Relaxed point defects in SiHg2Se4 (I-4)

Each is one defect in a periodic cell, named by the atoms that it adds and removes. Nearby atoms may have rearranged, and its site needn't be the most stable one. Unless it was free, the lattice is the bulk crystal's, which may come from another functional.

Hg in place of one Se atom (Hg17Se31Si8, charge -3, atomic moments summing to 0.6 μB), relaxed in r2SCAN:
56
Lattice="-11.4356 0 0 0 -11.4356 0 -5.7178 -5.7178 11.3817" pbc="T T T"
Si -11.225 -0.207 0.045
Hg -9.171 -8.88 0.093
Si -5.681 -5.73 0.056
Se -7.204 -6.743 1.343
Se -4.307 -10.373 1.436
Se -1.384 -6.749 1.418
Se -10.021 -4.624 1.376
Se -1.489 -1.143 1.363
Se -7.237 -1.023 1.385
Se -4.245 -4.674 1.495
Hg -9.77 -10.982 2.037
Hg -10.923 -8.534 2.511
Hg -5.784 -8.49 2.683
Hg -11.51 -2.867 2.777
Hg -5.738 -2.822 2.79
Se -13.215 -9.79 4.164
Se -9.729 -12.896 4.317
Se -3.89 -12.864 4.252
Se -7.489 -9.938 4.281
Se -3.99 -7.133 4.251
Se -13.211 -4.294 4.317
Se -7.51 -4.213 4.303
Se -9.526 -6.99 4.409
Hg -11.568 -11.316 5.515
Hg -5.701 -11.423 5.648
Si -14.28 -14.275 5.723
Si -2.888 -8.555 5.681
Hg -5.769 -5.728 5.692
Si -8.604 -14.294 5.794
Si -8.543 -8.511 5.757
Hg -11.435 -5.732 5.769
Se -12.819 -13.184 7.113
Se -10.032 -9.625 7.099
Se -4.28 -9.647 7.119
Se -4.278 -3.918 7.135
Se -7.123 -13.215 7.179
Se -12.91 -7.503 7.156
Se -7.097 -7.531 7.229
Se -10.014 -3.926 7.23
Hg -14.25 -11.417 8.545
Hg -8.612 -11.416 8.465
Hg -14.267 -5.669 8.638
Hg -8.513 -5.652 8.638
Se -16.223 -12.681 9.772
Se -16.093 -7.299 9.755
Se -12.483 -15.648 9.929
Se -12.405 -10.028 9.928
Se -6.905 -9.916 9.92
Se -10.434 -7.127 9.948
Se -10.302 -12.852 9.992
Se -6.639 -15.83 10.06
Hg -14.287 -8.618 11.224
Si -11.474 -17.087 11.34
Si -5.789 -11.357 11.309
Hg -8.455 -14.324 11.365
Hg -8.705 -8.578 11.353

Si in place of one Se atom (Hg16Se31Si9, charge -2), relaxed in r2SCAN:
56
Lattice="-11.4356 0 0 0 -11.4356 0 -5.7178 -5.7178 11.3817" pbc="T T T"
Si -11.44 -5.728 0.026
Si -5.697 -5.702 0.045
Si -11.32 -11.421 0.125
Hg -8.767 -8.93 0.226
Se -4.28 -10.361 1.44
Se -7.181 -6.747 1.386
Se -1.481 -1.078 1.425
Se -7.191 -1.043 1.382
Se -1.43 -6.762 1.48
Se -4.218 -4.663 1.464
Se -9.994 -4.63 1.451
Si -9.782 -10.646 1.707
Hg -11.298 -8.829 2.439
Hg -5.744 -8.507 2.723
Hg -5.711 -2.828 2.712
Hg -11.455 -2.817 2.773
Se -7.519 -4.217 4.246
Se -3.947 -12.877 4.272
Se -9.661 -12.845 4.262
Se -13.304 -9.904 4.285
Se -7.487 -9.929 4.284
Se -9.677 -7.162 4.278
Se -3.972 -7.155 4.298
Se -13.214 -4.243 4.295
Hg -11.51 -11.366 5.55
Hg -11.44 -5.758 5.647
Hg -5.777 -5.7 5.631
Si -14.301 -14.276 5.734
Si -8.59 -14.274 5.727
Hg -5.721 -11.405 5.651
Si -8.588 -8.518 5.725
Si -2.908 -8.571 5.767
Se -12.849 -13.192 7.14
Se -10.022 -9.644 7.119
Se -10.029 -3.912 7.131
Se -4.301 -3.932 7.134
Se -7.122 -13.226 7.154
Se -4.343 -9.635 7.202
Se -12.889 -7.501 7.181
Se -7.135 -7.496 7.175
Hg -14.323 -11.445 8.547
Hg -8.565 -11.405 8.483
Hg -8.559 -5.655 8.548
Hg -14.266 -5.662 8.604
Se -12.414 -15.682 9.892
Se -12.475 -10.013 9.948
Se -16.123 -7.127 9.899
Se -6.758 -15.762 9.992
Se -16.05 -12.851 10.01
Se -10.332 -12.82 9.972
Se -6.779 -10.016 9.95
Se -10.356 -7.142 9.952
Hg -14.347 -8.584 11.236
Si -11.427 -17.121 11.349
Hg -8.511 -14.274 11.339
Hg -8.562 -8.573 11.327

Si in place of one Se atom (Hg16Se31Si9, charge -1, atomic moments summing to 0.5 μB), relaxed in r2SCAN:
56
Lattice="-11.4356 0 0 0 -11.4356 0 -5.7178 -5.7178 11.3817" pbc="T T T"
Hg -2.776 -8.564 -0.001
Si -5.686 -5.691 0.045
Si -11.357 -0.091 0.034
Hg -8.585 -8.777 0.108
Si -11.42 -5.766 0.063
Si -9.846 -10.413 1.411
Se -4.293 -10.374 1.445
Se -7.163 -6.749 1.405
Se -1.439 -1.098 1.442
Se -7.269 -0.986 1.364
Se -1.359 -6.845 1.529
Se -9.972 -4.652 1.472
Se -4.267 -4.617 1.492
Hg -11.23 -8.873 2.709
Hg -5.719 -8.52 2.75
Hg -11.445 -2.871 2.806
Hg -5.793 -2.791 2.764
Se -3.961 -12.875 4.25
Se -9.683 -12.849 4.274
Se -13.296 -9.928 4.285
Se -7.513 -9.924 4.268
Se -9.686 -7.138 4.306
Se -3.964 -7.14 4.287
Se -13.246 -4.258 4.283
Se -7.54 -4.231 4.254
Hg -11.505 -11.373 5.606
Hg -5.738 -11.401 5.623
Hg -5.77 -5.7 5.64
Si -8.593 -14.262 5.723
Si -2.881 -14.275 5.722
Si -8.591 -8.526 5.736
Hg -11.476 -5.734 5.665
Si -2.907 -8.559 5.754
Se -12.864 -13.204 7.139
Se -7.118 -13.223 7.139
Se -10.022 -9.642 7.138
Se -10.035 -3.9 7.137
Se -4.324 -3.919 7.128
Se -4.351 -9.64 7.168
Se -12.886 -7.512 7.179
Se -7.14 -7.492 7.181
Hg -14.327 -11.428 8.524
Hg -8.555 -11.412 8.486
Hg -8.58 -5.66 8.528
Hg -14.284 -5.658 8.563
Se -12.399 -15.682 9.839
Se -12.465 -10.022 9.93
Se -16.093 -7.194 9.861
Se -6.745 -15.778 9.992
Se -16.035 -12.856 9.998
Se -10.305 -12.823 10.002
Se -6.783 -10.053 9.997
Se -10.365 -7.135 9.969
Hg -14.32 -8.63 11.257
Hg -8.576 -8.586 11.338
Si -11.45 -17.107 11.35

Si in place of one Hg atom (Hg15Se32Si9, charge +2), relaxed in r2SCAN:
56
Lattice="-11.4356 0 0 0 -11.4356 0 -5.7178 -5.7178 11.3817" pbc="T T T"
Si -5.743 -11.461 0.076
Si -0.106 -11.379 0.1
Si -11.328 -5.78 0.111
Si -5.702 -5.701 0.08
Se -4.289 -10.428 1.531
Se -7.16 -6.758 1.503
Se -9.936 -4.667 1.517
Se -4.241 -4.669 1.505
Se -7.212 -1.067 1.476
Se -1.495 -1.063 1.497
Se -10.17 -10.121 1.625
Se -1.241 -7.055 1.628
Hg -5.712 -8.569 2.795
Hg -11.427 -2.848 2.786
Hg -5.719 -2.847 2.816
Si -11.419 -8.581 2.858
Se -12.982 -9.816 4.096
Se -9.884 -7.323 4.106
Se -9.602 -12.906 4.208
Se -3.922 -12.83 4.24
Se -7.53 -10.018 4.209
Se -3.904 -7.114 4.194
Se -7.524 -4.31 4.241
Se -13.272 -4.23 4.197
Hg -5.781 -11.483 5.594
Hg -5.691 -5.696 5.588
Si -2.869 -14.263 5.686
Hg -11.334 -11.549 5.676
Si -8.63 -8.676 5.663
Si -14.244 -8.472 5.651
Hg -11.572 -5.618 5.669
Si -8.573 -2.891 5.69
Se -4.219 -9.66 6.979
Se -7.21 -7.508 7.014
Se -7.126 -13.273 7.14
Se -12.848 -13.21 7.119
Se -10.054 -9.682 7.137
Se -12.817 -7.489 7.145
Se -10.032 -3.962 7.098
Se -4.308 -3.907 7.111
Hg -8.539 -11.46 8.478
Hg -14.26 -11.371 8.493
Hg -14.329 -5.687 8.486
Hg -8.596 -5.747 8.492
Se -16.056 -12.852 9.95
Se -12.513 -15.765 9.983
Se -6.825 -15.711 9.962
Se -10.359 -12.82 9.994
Se -12.482 -10.015 9.979
Se -10.384 -7.123 9.976
Se -6.815 -10.131 10.11
Se -16.08 -7.029 10.09
Hg -14.163 -14.158 11.246
Hg -8.743 -14.448 11.276
Hg -14.288 -8.595 11.35
Hg -8.62 -8.573 11.361
